VZr2 (P6/mmm)

VZr2 was built from HfZr2 (P6/mmm; itself a constructed crystal) by replacing Hf by V.

Method
The geometry is from r2SCAN (our DFT code, 500 eV cutoff) under symmetry constraints. Values from the hybrid HSE06 (our DFT code), PBEsol (our DFT code) and the machine-learned potential SevenNet-0 follow a separate relaxation.

Computing times, on virtual CPUs of a shared AMD EPYC server
Method | k-points | One run
r2SCAN (our DFT code) | 9×9×13 | 38 s on 1 CPU
r2SCAN (VASP) | 9×9×13 | not given
PBEsol (our DFT code) | 9×9×13 | 25 s on 1 CPU
r2SCAN+SOC (VASP) | 9×9×13 | not given
r2SCAN+D3(BJ)-ATM (our DFT code) | 9×9×13 | 52 s on 1 CPU
HSE06 (our DFT code) | 7×7×11 | 44 s on 4 CPUs
RPA@PBEsol (VASP) | n/a | not given
SevenNet-0 | n/a | under 1 s on 1 CPU
One run is the wall time to compute the 3-atom cell from scratch, at fixed geometry with those k-points, plus any analysis of its bands, orbitals and charges, which differs between methods. The RPA's time for a cell covers about twenty starts of its program, on the primitive cell and several k-meshes, which count as one run.

A machine-learned potential finds that this structure, once disturbed, distorts and gains at least 187 meV per atom. r2SCAN tends to overstate a metal's moments. HSE06 tends to make a metal's bands too wide and its moments too large, so a GGA is often nearer to measurement. The density of states is a broadened average over interpolated bands, and can be 20% or more from the value at the Fermi level itself. Bulk VZr2 was computed with parallel spins. At its relaxed geometry under PBEsol, one antiparallel start ends about 45 meV per magnetic atom higher, and no other order was tried. That test may not hold for r2SCAN, which finds much larger moments.

Structure
The crystal is hexagonal (P6/mmm). Its primitive cell in extended XYZ format, in Å:
3
Lattice="-2.418 4.1881 0 -2.418 -4.1881 0 0 0 2.9333" pbc="T T T"
Zr -2.418 -1.396 1.467
Zr -2.418 1.396 1.467
V 0 0 0

Properties
Property | r2SCAN | HSE06 | PBEsol | SevenNet-0
Formation energy (eV/atom) | 0.215 | 0.141 | 0.284 | 0.408
Spin moment per atom (μB) | 0.45 | 0.38 | 0.40 | n/a
Volume per atom (Å³) | 19.80 | 20.23 | 18.83 | 19.81
Bulk modulus (GPa) | n/a | 80 | 110 | 104
Density of states at E_F (states/eV per atom) | 0.77 | 0.50 | 0.89 | n/a
Shear modulus (GPa) | n/a | 38 | 41 | 22

It has no band gap in r2SCAN, and the states at the Fermi level are mainly Zr d and V d. It has none in HSE06 either.

Stability
At 0 K, r2SCAN finds no imaginary vibration at the zone centre, though SevenNet-0 finds it unstable, with imaginary vibration at the zone centre (down to 84i cm⁻¹). In r2SCAN it is unstable against its elements. The RPA's numerical error is about 5 meV per atom in a crystal with a clear gap and 15 in one without (40 in a magnetic metal), or at times three times that, so it doesn't resolve smaller differences. In RPA@PBEsol (VASP), at the r2SCAN geometry and so with some strain energy, this crystal's formation energy from the elements is 0.272 eV/atom.